Relaxed surfaces of TcW4P5 (C2)

Miller indices refer to the conventional cell with roughly a = 11.6 Å, b = 5.6 Å, c = 4.5 Å, beta = 102.4°. A slab's termination, or an adsorbate's site, needn't be the most stable one. Unless it was free, the lattice is the bulk crystal's, which may come from another functional.

A (100) slab (20 P, 4 Tc and 16 W atoms), relaxed in RPBE:
40
Lattice="4.5678 0 0 0 11.2952 0 0 0 26.1486" pbc="T T F"
P 2.391 10.441 7.33
Tc 0.148 0.066 7.696
P 3.462 2.031 8.149
P 3.556 7.529 8.425
W 1.179 2.582 8.67
W 1.342 8.594 8.658
P 0.15 4.712 9.408
W 2.337 0.025 9.685
W 2.453 5.663 9.706
P 0.05 10.359 9.703
W 3.502 2.842 10.805
P 1.246 7.474 10.789
W 3.517 8.432 10.802
P 1.234 1.874 10.86
P 2.377 4.69 11.923
W 0.072 5.583 11.894
P 2.372 10.313 11.929
W 0.086 0.002 11.966
P 3.533 1.921 13.074
Tc 1.249 2.829 13.074
P 3.533 7.483 13.074
Tc 1.249 8.418 13.074
W 2.413 0.002 14.183
P 0.122 4.69 14.225
P 0.126 10.313 14.219
W 2.426 5.583 14.254
P 1.265 1.874 15.289
W 3.564 2.842 15.343
W 3.549 8.432 15.346
P 1.253 7.474 15.36
W 0.046 5.663 16.443
P 2.449 10.359 16.446
W 0.161 0.025 16.464
P 2.349 4.712 16.74
W 1.319 2.582 17.479
W 1.157 8.594 17.491
P 3.51 7.529 17.723
P 3.604 2.031 18
Tc 2.351 0.066 18.452
P 0.108 10.441 18.818

A (100) slab with N added as an adsorbate (1 N, 40 P, 8 Tc and 32 W atoms), relaxed in RPBE with the first 60 atoms held:
81
Lattice="9.1356 0 0 0 11.2952 0 0 0 26.1486" pbc="T T F"
P 2.391 10.441 6.08
P 6.958 10.441 6.08
Tc 0.148 0.066 6.446
Tc 4.715 0.066 6.446
P 3.462 2.031 6.899
P 8.03 2.031 6.899
P 3.556 7.529 7.175
P 8.124 7.529 7.175
W 1.179 2.582 7.42
W 5.747 2.582 7.42
W 1.342 8.594 7.408
W 5.909 8.594 7.408
P 0.15 4.712 8.158
P 4.717 4.712 8.158
W 2.337 0.025 8.435
W 6.905 0.025 8.435
W 2.453 5.663 8.456
W 7.02 5.663 8.456
P 0.05 10.359 8.453
P 4.618 10.359 8.453
P 1.246 7.474 9.539
P 5.814 7.474 9.539
P 1.234 1.874 9.61
P 5.802 1.874 9.61
W 3.502 2.842 9.555
W 8.07 2.842 9.555
W 3.517 8.432 9.552
W 8.085 8.432 9.552
W 0.072 5.583 10.644
W 4.64 5.583 10.644
W 0.086 0.002 10.716
W 4.654 0.002 10.716
P 2.377 4.69 10.673
P 6.944 4.69 10.673
P 2.372 10.313 10.679
P 6.94 10.313 10.679
P 3.533 1.921 11.824
P 8.101 1.921 11.824
Tc 1.249 2.829 11.824
Tc 5.817 2.829 11.824
P 3.533 7.483 11.824
P 8.101 7.483 11.824
Tc 1.249 8.418 11.824
Tc 5.817 8.418 11.824
W 2.413 0.002 12.933
W 6.98 0.002 12.933
P 0.122 4.69 12.975
P 4.69 4.69 12.975
W 2.426 5.583 13.004
W 6.994 5.583 13.004
P 0.126 10.313 12.969
P 4.694 10.313 12.969
P 1.265 1.874 14.039
P 5.832 1.874 14.039
W 3.564 2.842 14.093
W 8.132 2.842 14.093
P 1.253 7.474 14.11
P 5.82 7.474 14.11
W 3.549 8.432 14.096
W 8.117 8.432 14.096
W 0.142 0.028 15.206
W 4.73 0.016 15.212
W 0.053 5.646 15.196
W 4.624 5.647 15.199
P 2.453 10.382 15.207
P 7.011 10.378 15.175
P 2.358 4.717 15.494
P 6.923 4.707 15.493
W 1.296 2.627 16.221
W 5.854 2.618 16.218
W 1.183 8.602 16.242
P 8.109 7.519 16.444
W 5.744 8.656 16.368
P 3.521 7.527 16.452
P 8.145 1.985 16.683
P 3.559 2.12 16.761
Tc 6.876 0.01 17.219
Tc 2.332 0.125 17.209
P 0.118 10.442 17.56
P 4.6 10.962 17.837
N 5.567 9.538 18.059

A (100) slab with N added as an adsorbate (1 N, 40 P, 8 Tc and 32 W atoms), relaxed in RPBE with the first 60 atoms held:
81
Lattice="9.1356 0 0 0 11.2952 0 0 0 26.1486" pbc="T T F"
P 2.391 10.441 6.08
P 6.958 10.441 6.08
Tc 0.148 0.066 6.446
Tc 4.715 0.066 6.446
P 3.462 2.031 6.899
P 8.03 2.031 6.899
P 3.556 7.529 7.175
P 8.124 7.529 7.175
W 1.179 2.582 7.42
W 5.747 2.582 7.42
W 1.342 8.594 7.408
W 5.909 8.594 7.408
P 0.15 4.712 8.158
P 4.717 4.712 8.158
W 2.337 0.025 8.435
W 6.905 0.025 8.435
W 2.453 5.663 8.456
W 7.02 5.663 8.456
P 0.05 10.359 8.453
P 4.618 10.359 8.453
P 1.246 7.474 9.539
P 5.814 7.474 9.539
P 1.234 1.874 9.61
P 5.802 1.874 9.61
W 3.502 2.842 9.555
W 8.07 2.842 9.555
W 3.517 8.432 9.552
W 8.085 8.432 9.552
W 0.072 5.583 10.644
W 4.64 5.583 10.644
W 0.086 0.002 10.716
W 4.654 0.002 10.716
P 2.377 4.69 10.673
P 6.944 4.69 10.673
P 2.372 10.313 10.679
P 6.94 10.313 10.679
P 3.533 1.921 11.824
P 8.101 1.921 11.824
Tc 1.249 2.829 11.824
Tc 5.817 2.829 11.824
P 3.533 7.483 11.824
P 8.101 7.483 11.824
Tc 1.249 8.418 11.824
Tc 5.817 8.418 11.824
W 2.413 0.002 12.933
W 6.98 0.002 12.933
P 0.122 4.69 12.975
P 4.69 4.69 12.975
W 2.426 5.583 13.004
W 6.994 5.583 13.004
P 0.126 10.313 12.969
P 4.694 10.313 12.969
P 1.265 1.874 14.039
P 5.832 1.874 14.039
W 3.564 2.842 14.093
W 8.132 2.842 14.093
P 1.253 7.474 14.11
P 5.82 7.474 14.11
W 3.549 8.432 14.096
W 8.117 8.432 14.096
W 0.172 0.014 15.217
W 4.728 0.024 15.22
W 0.034 5.694 15.216
W 4.663 5.678 15.212
P 2.451 10.361 15.202
P 7.01 10.358 15.191
P 2.51 4.719 15.414
P 6.93 4.707 15.496
W 5.917 2.569 16.239
W 1.168 8.598 16.244
W 5.725 8.592 16.243
W 1.367 2.529 16.265
N 1.12 4.508 16.484
P 3.514 7.543 16.484
P 8.074 7.558 16.476
P 8.203 1.946 16.731
P 3.656 1.944 16.784
Tc 2.364 0.009 17.242
Tc 6.915 0.031 17.21
P 0.106 10.407 17.579
P 4.683 10.416 17.585

A (100) slab with N added as an adsorbate (1 N, 40 P, 8 Tc and 32 W atoms), relaxed in RPBE with the first 60 atoms held:
81
Lattice="9.1356 0 0 0 11.2952 0 0 0 26.1486" pbc="T T F"
P 2.391 10.441 6.08
P 6.958 10.441 6.08
Tc 0.148 0.066 6.446
Tc 4.715 0.066 6.446
P 3.462 2.031 6.899
P 8.03 2.031 6.899
P 3.556 7.529 7.175
P 8.124 7.529 7.175
W 1.179 2.582 7.42
W 5.747 2.582 7.42
W 1.342 8.594 7.408
W 5.909 8.594 7.408
P 0.15 4.712 8.158
P 4.717 4.712 8.158
W 2.337 0.025 8.435
W 6.905 0.025 8.435
W 2.453 5.663 8.456
W 7.02 5.663 8.456
P 0.05 10.359 8.453
P 4.618 10.359 8.453
P 1.246 7.474 9.539
P 5.814 7.474 9.539
P 1.234 1.874 9.61
P 5.802 1.874 9.61
W 3.502 2.842 9.555
W 8.07 2.842 9.555
W 3.517 8.432 9.552
W 8.085 8.432 9.552
W 0.072 5.583 10.644
W 4.64 5.583 10.644
W 0.086 0.002 10.716
W 4.654 0.002 10.716
P 2.377 4.69 10.673
P 6.944 4.69 10.673
P 2.372 10.313 10.679
P 6.94 10.313 10.679
P 3.533 1.921 11.824
P 8.101 1.921 11.824
Tc 1.249 2.829 11.824
Tc 5.817 2.829 11.824
P 3.533 7.483 11.824
P 8.101 7.483 11.824
Tc 1.249 8.418 11.824
Tc 5.817 8.418 11.824
W 2.413 0.002 12.933
W 6.98 0.002 12.933
P 0.122 4.69 12.975
P 4.69 4.69 12.975
W 2.426 5.583 13.004
W 6.994 5.583 13.004
P 0.126 10.313 12.969
P 4.694 10.313 12.969
P 1.265 1.874 14.039
P 5.832 1.874 14.039
W 3.564 2.842 14.093
W 8.132 2.842 14.093
P 1.253 7.474 14.11
P 5.82 7.474 14.11
W 3.549 8.432 14.096
W 8.117 8.432 14.096
W 0.142 0.037 15.208
W 4.719 0.013 15.221
W 0.101 5.666 15.204
P 2.426 10.351 15.185
P 7.008 10.361 15.212
P 7.049 4.738 15.313
W 4.654 5.599 15.348
P 2.335 4.71 15.479
W 1.224 2.666 16.206
W 1.167 8.585 16.247
W 5.762 2.897 16.302
W 5.757 8.573 16.255
P 3.497 1.905 16.525
P 8.096 7.532 16.482
P 3.527 7.553 16.479
P 8.074 2.02 16.697
N 5.04 4.473 16.985
Tc 6.96 0.027 17.244
Tc 2.373 11.28 17.226
P 0.101 10.417 17.551
P 4.694 10.398 17.569

A (100) slab with N added as an adsorbate (1 N, 40 P, 8 Tc and 32 W atoms), relaxed in RPBE with the first 60 atoms held:
81
Lattice="9.1356 0 0 0 11.2952 0 0 0 26.1486" pbc="T T F"
P 2.391 10.441 6.08
P 6.958 10.441 6.08
Tc 0.148 0.066 6.446
Tc 4.715 0.066 6.446
P 3.462 2.031 6.899
P 8.03 2.031 6.899
P 3.556 7.529 7.175
P 8.124 7.529 7.175
W 1.179 2.582 7.42
W 5.747 2.582 7.42
W 1.342 8.594 7.408
W 5.909 8.594 7.408
P 0.15 4.712 8.158
P 4.717 4.712 8.158
W 2.337 0.025 8.435
W 6.905 0.025 8.435
W 2.453 5.663 8.456
W 7.02 5.663 8.456
P 0.05 10.359 8.453
P 4.618 10.359 8.453
P 1.246 7.474 9.539
P 5.814 7.474 9.539
P 1.234 1.874 9.61
P 5.802 1.874 9.61
W 3.502 2.842 9.555
W 8.07 2.842 9.555
W 3.517 8.432 9.552
W 8.085 8.432 9.552
W 0.072 5.583 10.644
W 4.64 5.583 10.644
W 0.086 0.002 10.716
W 4.654 0.002 10.716
P 2.377 4.69 10.673
P 6.944 4.69 10.673
P 2.372 10.313 10.679
P 6.94 10.313 10.679
P 3.533 1.921 11.824
P 8.101 1.921 11.824
Tc 1.249 2.829 11.824
Tc 5.817 2.829 11.824
P 3.533 7.483 11.824
P 8.101 7.483 11.824
Tc 1.249 8.418 11.824
Tc 5.817 8.418 11.824
W 2.413 0.002 12.933
W 6.98 0.002 12.933
P 0.122 4.69 12.975
P 4.69 4.69 12.975
W 2.426 5.583 13.004
W 6.994 5.583 13.004
P 0.126 10.313 12.969
P 4.694 10.313 12.969
P 1.265 1.874 14.039
P 5.832 1.874 14.039
W 3.564 2.842 14.093
W 8.132 2.842 14.093
P 1.253 7.474 14.11
P 5.82 7.474 14.11
W 3.549 8.432 14.096
W 8.117 8.432 14.096
W 0.161 0.027 15.219
W 4.686 0.034 15.243
W 0.072 5.638 15.207
W 4.638 5.66 15.197
P 2.443 10.362 15.191
P 7.004 10.351 15.189
P 6.929 4.719 15.503
P 2.378 4.76 15.514
W 5.847 2.629 16.211
W 1.237 2.752 16.175
W 5.745 8.566 16.241
W 1.177 8.576 16.254
P 3.527 7.522 16.474
P 8.093 7.507 16.475
P 3.52 2.017 16.598
P 8.137 2.051 16.721
Tc 6.932 0.076 17.189
P 0.054 10.354 17.525
Tc 2.34 0.08 17.59
P 4.746 10.388 17.562
N 2.299 0.428 19.205

A (100) slab (40 P, 8 Tc and 32 W atoms), relaxed in RPBE with the first 60 atoms held:
80
Lattice="9.1356 0 0 0 11.2952 0 0 0 26.1486" pbc="T T F"
P 2.391 10.441 6.08
P 6.958 10.441 6.08
Tc 0.148 0.066 6.446
Tc 4.715 0.066 6.446
P 3.462 2.031 6.899
P 8.03 2.031 6.899
P 3.556 7.529 7.175
P 8.124 7.529 7.175
W 1.179 2.582 7.42
W 5.747 2.582 7.42
W 1.342 8.594 7.408
W 5.909 8.594 7.408
P 0.15 4.712 8.158
P 4.717 4.712 8.158
W 2.337 0.025 8.435
W 6.905 0.025 8.435
W 2.453 5.663 8.456
W 7.02 5.663 8.456
P 0.05 10.359 8.453
P 4.618 10.359 8.453
P 1.246 7.474 9.539
P 5.814 7.474 9.539
P 1.234 1.874 9.61
P 5.802 1.874 9.61
W 3.502 2.842 9.555
W 8.07 2.842 9.555
W 3.517 8.432 9.552
W 8.085 8.432 9.552
W 0.072 5.583 10.644
W 4.64 5.583 10.644
W 0.086 0.002 10.716
W 4.654 0.002 10.716
P 2.377 4.69 10.673
P 6.944 4.69 10.673
P 2.372 10.313 10.679
P 6.94 10.313 10.679
P 3.533 1.921 11.824
P 8.101 1.921 11.824
Tc 1.249 2.829 11.824
Tc 5.817 2.829 11.824
P 3.533 7.483 11.824
P 8.101 7.483 11.824
Tc 1.249 8.418 11.824
Tc 5.817 8.418 11.824
W 2.413 0.002 12.933
W 6.98 0.002 12.933
P 0.122 4.69 12.975
P 4.69 4.69 12.975
W 2.426 5.583 13.004
W 6.994 5.583 13.004
P 0.126 10.313 12.969
P 4.694 10.313 12.969
P 1.265 1.874 14.039
P 5.832 1.874 14.039
W 3.564 2.842 14.093
W 8.132 2.842 14.093
P 1.253 7.474 14.11
P 5.82 7.474 14.11
W 3.549 8.432 14.096
W 8.117 8.432 14.096
W 0.161 0.025 15.214
W 4.729 0.025 15.214
W 0.046 5.661 15.194
W 4.614 5.661 15.194
P 2.449 10.361 15.195
P 7.017 10.361 15.195
P 2.349 4.712 15.49
P 6.917 4.712 15.49
W 1.322 2.583 16.229
W 5.889 2.583 16.229
W 1.159 8.594 16.241
W 5.726 8.594 16.24
P 3.512 7.529 16.474
P 8.08 7.529 16.473
P 3.606 2.032 16.753
P 8.174 2.032 16.752
Tc 2.354 0.065 17.204
Tc 6.921 0.065 17.204
P 0.109 10.438 17.568
P 4.676 10.437 17.568
